Relaxed structures: In0.25Ga0.75As/In0.3125Al0.5625Ga0.125As on InP(001)

Each layer is strained to the substrate's lattice, and an alloy is one quasirandom cell.

A superlattice of the two layers (Al13As48Ga19In16), relaxed in r2SCAN:
96
Lattice="8.3226 0 0 0 8.3226 0 0 0 34.0149" pbc="T T T"
Ga 4.174 4.171 0.721
Ga 8.306 4.174 0.666
Ga 4.179 8.309 0.737
In 8.302 8.308 0.713
As 2.065 4.18 1.999
As 6.25 4.153 2.118
As 2.172 8.307 2.099
As 6.154 0.009 2.214
Ga 6.228 6.224 3.527
In 2.089 2.108 3.571
Ga 6.227 2.099 3.568
In 2.09 6.216 3.605
As 4.254 2.093 5.042
As 8.224 2.08 5.022
As 4.285 6.228 5.016
As 8.196 6.242 4.995
Ga 4.216 4.176 6.364
Ga 8.26 4.177 6.359
Ga 4.219 8.305 6.371
Ga 8.263 8.306 6.365
As 2.087 4.249 7.623
As 2.076 8.23 7.655
As 6.245 0.002 7.799
As 6.228 4.16 7.768
In 2.094 2.097 9.114
Ga 6.23 2.102 9.127
Ga 2.093 6.219 9.094
Ga 6.232 6.222 9.122
As 8.313 6.143 10.443
As 8.215 2.182 10.528
As 4.176 6.238 10.5
As 4.271 2.082 10.582
Ga 4.208 4.177 11.902
Ga 8.261 4.181 11.937
Ga 4.222 8.305 11.896
In 8.263 8.302 11.914
As 2.186 0.012 13.216
As 2.093 4.152 13.172
As 6.206 4.183 13.393
As 6.137 8.304 13.44
In 2.121 6.238 14.724
In 2.122 2.087 14.763
Ga 6.189 2.081 14.78
Ga 6.186 6.242 14.808
As 8.248 6.244 16.13
As 8.227 2.08 16.151
As 4.248 2 16.301
As 4.219 6.321 16.281
In 8.314 4.174 17.703
Al 4.173 8.31 17.729
In 8.315 8.311 17.709
In 4.166 4.171 17.759
As 2.172 0.006 19.21
As 6.149 8.229 19.172
As 2.064 4.157 19.309
As 6.257 4.25 19.275
Al 2.092 2.065 20.627
Al 2.093 6.26 20.61
Al 6.232 6.261 20.621
In 6.232 2.055 20.661
As 4.172 6.245 21.981
As 8.315 6.266 21.96
As 0.105 2.072 22.083
As 4.054 2.081 22.105
Ga 0.004 4.201 23.379
Al 4.16 4.194 23.374
Al 0.003 8.298 23.376
Al 4.16 8.293 23.374
As 2.096 4.269 24.712
As 2.081 8.212 24.674
As 6.244 8.321 24.727
As 6.228 4.165 24.761
In 2.098 2.061 26.128
Ga 6.233 2.062 26.127
Al 2.093 6.262 26.124
Al 6.232 6.263 26.12
As 0.012 6.247 27.417
As 8.23 2.079 27.544
As 4.151 6.354 27.483
As 4.261 1.974 27.607
In 0.016 4.204 29.04
In 4.157 4.2 28.978
Al 4.165 8.283 29.029
In 0.013 8.282 29.051
As 6.22 4.281 30.527
As 6.142 8.194 30.474
As 2.193 8.318 30.549
As 2.118 4.163 30.605
Al 2.127 2.078 31.931
In 6.206 2.071 31.891
Al 2.124 6.242 31.938
Al 6.208 6.242 31.942
As 8.316 6.169 33.219
As 0.085 2.155 33.284
As 4.089 2.074 33.417
As 4.178 6.245 33.353
